Relaxed structures from a DFT study of Li on Ta's site in Ta (Im-3m)

They can include metastable forms and reference structures, such as a clean host or a free molecule. Learned potentials proposed many of the starting structures, and made any amorphous part.

A periodic cell (LiTa215), relaxed in r2SCAN:
216
Lattice="-9.9163 9.9163 9.9163 9.9163 -9.9163 9.9163 9.9163 9.9163 -9.9163" pbc="T T T"
Ta 8.271 8.271 -8.271
Ta 6.614 6.614 -6.614
Ta 9.916 6.62 -6.62
Ta 6.62 9.916 -6.62
Ta 4.958 4.958 -4.958
Ta 8.268 4.961 -4.961
Ta 11.564 4.961 -4.961
Ta 4.961 8.268 -4.961
Ta 8.262 8.262 -4.967
Ta 4.961 11.564 -4.961
Ta 3.302 3.302 -3.302
Ta 6.607 3.304 -3.304
Ta 9.916 3.305 -3.305
Ta 13.226 3.304 -3.304
Ta 3.304 6.607 -3.304
Ta 6.613 6.613 -3.31
Ta 9.916 6.612 -3.307
Ta 3.305 9.916 -3.305
Ta 6.612 9.916 -3.307
Ta 3.304 13.226 -3.304
Ta 4.95 1.654 -1.654
Ta 8.264 1.654 -1.654
Ta 11.569 1.654 -1.654
Ta 14.883 1.654 -1.654
Ta 1.654 4.95 -1.654
Ta 8.262 4.958 -1.654
Ta 11.57 4.958 -1.654
Ta 1.654 8.264 -1.654
Ta 4.958 8.262 -1.654
Ta 8.263 8.263 -1.653
Ta 1.654 11.569 -1.654
Ta 4.958 11.57 -1.654
Ta 1.654 14.883 -1.654
Ta 1.645 1.645 -1.645
Ta 4.956 4.956 -1.648
Li 0 0 0
Ta 3.335 0 0
Ta 6.62 0 0
Ta 9.916 0 0
Ta 13.212 0 0
Ta 16.497 0 0
Ta 0 3.335 0
Ta 3.296 3.296 0
Ta 6.609 3.304 0
Ta 9.916 3.308 0
Ta 13.223 3.304 0
Ta 0 6.62 0
Ta 3.304 6.609 0
Ta 6.611 6.611 0
Ta 9.916 6.609 0
Ta 0 9.916 0
Ta 3.308 9.916 0
Ta 6.609 9.916 0
Ta 0 13.212 0
Ta 3.304 13.223 0
Ta 0 16.497 0
Ta 1.645 -1.645 1.645
Ta -1.645 1.645 1.645
Ta 1.645 1.645 1.645
Ta 4.956 4.956 1.648
Ta 4.95 -1.654 1.654
Ta 8.264 -1.654 1.654
Ta 11.569 -1.654 1.654
Ta 14.883 -1.654 1.654
Ta 4.95 1.654 1.654
Ta 8.264 1.654 1.654
Ta 11.569 1.654 1.654
Ta 14.883 1.654 1.654
Ta -1.654 4.95 1.654
Ta 1.654 4.95 1.654
Ta 8.262 4.958 1.654
Ta 11.57 4.958 1.654
Ta -1.654 8.264 1.654
Ta 1.654 8.264 1.654
Ta 4.958 8.262 1.654
Ta 8.263 8.263 1.653
Ta -1.654 11.569 1.654
Ta 1.654 11.569 1.654
Ta 4.958 11.57 1.654
Ta -1.654 14.883 1.654
Ta 1.654 14.883 1.654
Ta 3.302 -3.302 3.302
Ta 6.607 -3.304 3.304
Ta 9.916 -3.305 3.305
Ta 13.226 -3.304 3.304
Ta 0 0 3.335
Ta 3.296 0 3.296
Ta 6.609 0 3.304
Ta 9.916 0 3.308
Ta 13.223 0 3.304
Ta -3.302 3.302 3.302
Ta 0 3.296 3.296
Ta 3.302 3.302 3.302
Ta 6.607 3.304 3.304
Ta 9.916 3.305 3.305
Ta 13.226 3.304 3.304
Ta -3.304 6.607 3.304
Ta 0 6.609 3.304
Ta 3.304 6.607 3.304
Ta 6.613 6.613 3.31
Ta 9.916 6.612 3.307
Ta -3.305 9.916 3.305
Ta 0 9.916 3.308
Ta 3.305 9.916 3.305
Ta 6.612 9.916 3.307
Ta -3.304 13.226 3.304
Ta 0 13.223 3.304
Ta 3.304 13.226 3.304
Ta 1.654 -1.654 4.95
Ta -1.654 1.654 4.95
Ta 1.654 1.654 4.95
Ta 4.958 -4.958 4.958
Ta 8.268 -4.961 4.961
Ta 11.564 -4.961 4.961
Ta 8.262 -1.654 4.958
Ta 11.57 -1.654 4.958
Ta 4.956 -1.648 4.956
Ta 4.956 1.648 4.956
Ta 8.262 1.654 4.958
Ta 11.57 1.654 4.958
Ta -4.958 4.958 4.958
Ta -1.648 4.956 4.956
Ta 1.648 4.956 4.956
Ta 4.958 4.958 4.958
Ta 8.268 4.961 4.961
Ta 11.564 4.961 4.961
Ta -4.961 8.268 4.961
Ta -1.654 8.262 4.958
Ta 1.654 8.262 4.958
Ta 4.961 8.268 4.961
Ta 8.262 8.262 4.967
Ta -4.961 11.564 4.961
Ta -1.654 11.57 4.958
Ta 1.654 11.57 4.958
Ta 4.961 11.564 4.961
Ta 6.614 -6.614 6.614
Ta 9.916 -6.62 6.62
Ta 3.304 -3.304 6.607
Ta 6.613 -3.31 6.613
Ta 9.916 -3.307 6.612
Ta 0 0 6.62
Ta 3.304 0 6.609
Ta 6.611 0 6.611
Ta 9.916 0 6.609
Ta -3.304 3.304 6.607
Ta 0 3.304 6.609
Ta 3.304 3.304 6.607
Ta 6.613 3.31 6.613
Ta 9.916 3.307 6.612
Ta -6.614 6.614 6.614
Ta -3.31 6.613 6.613
Ta 0 6.611 6.611
Ta 3.31 6.613 6.613
Ta 6.614 6.614 6.614
Ta 9.916 6.62 6.62
Ta -6.62 9.916 6.62
Ta -3.307 9.916 6.612
Ta 0 9.916 6.609
Ta 3.307 9.916 6.612
Ta 6.62 9.916 6.62
Ta 8.271 -8.271 8.271
Ta 4.961 -4.961 8.268
Ta 8.262 -4.967 8.262
Ta 1.654 -1.654 8.264
Ta 4.958 -1.654 8.262
Ta 8.263 -1.653 8.263
Ta -1.654 1.654 8.264
Ta 1.654 1.654 8.264
Ta 4.958 1.654 8.262
Ta 8.263 1.653 8.263
Ta -4.961 4.961 8.268
Ta -1.654 4.958 8.262
Ta 1.654 4.958 8.262
Ta 4.961 4.961 8.268
Ta 8.262 4.967 8.262
Ta -8.271 8.271 8.271
Ta -4.967 8.262 8.262
Ta -1.653 8.263 8.263
Ta 1.653 8.263 8.263
Ta 4.967 8.262 8.262
Ta 8.271 8.271 8.271
Ta 6.62 -6.62 9.916
Ta 3.305 -3.305 9.916
Ta 6.612 -3.307 9.916
Ta 0 0 9.916
Ta 3.308 0 9.916
Ta 6.609 0 9.916
Ta -3.305 3.305 9.916
Ta 0 3.308 9.916
Ta 3.305 3.305 9.916
Ta 6.612 3.307 9.916
Ta -6.62 6.62 9.916
Ta -3.307 6.612 9.916
Ta 0 6.609 9.916
Ta 3.307 6.612 9.916
Ta 6.62 6.62 9.916
Ta 4.961 -4.961 11.564
Ta 1.654 -1.654 11.569
Ta 4.958 -1.654 11.57
Ta -1.654 1.654 11.569
Ta 1.654 1.654 11.569
Ta 4.958 1.654 11.57
Ta -4.961 4.961 11.564
Ta -1.654 4.958 11.57
Ta 1.654 4.958 11.57
Ta 4.961 4.961 11.564
Ta 3.304 -3.304 13.226
Ta 0 0 13.212
Ta 3.304 0 13.223
Ta -3.304 3.304 13.226
Ta 0 3.304 13.223
Ta 3.304 3.304 13.226
Ta 1.654 -1.654 14.883
Ta -1.654 1.654 14.883
Ta 1.654 1.654 14.883
Ta 0 0 16.497
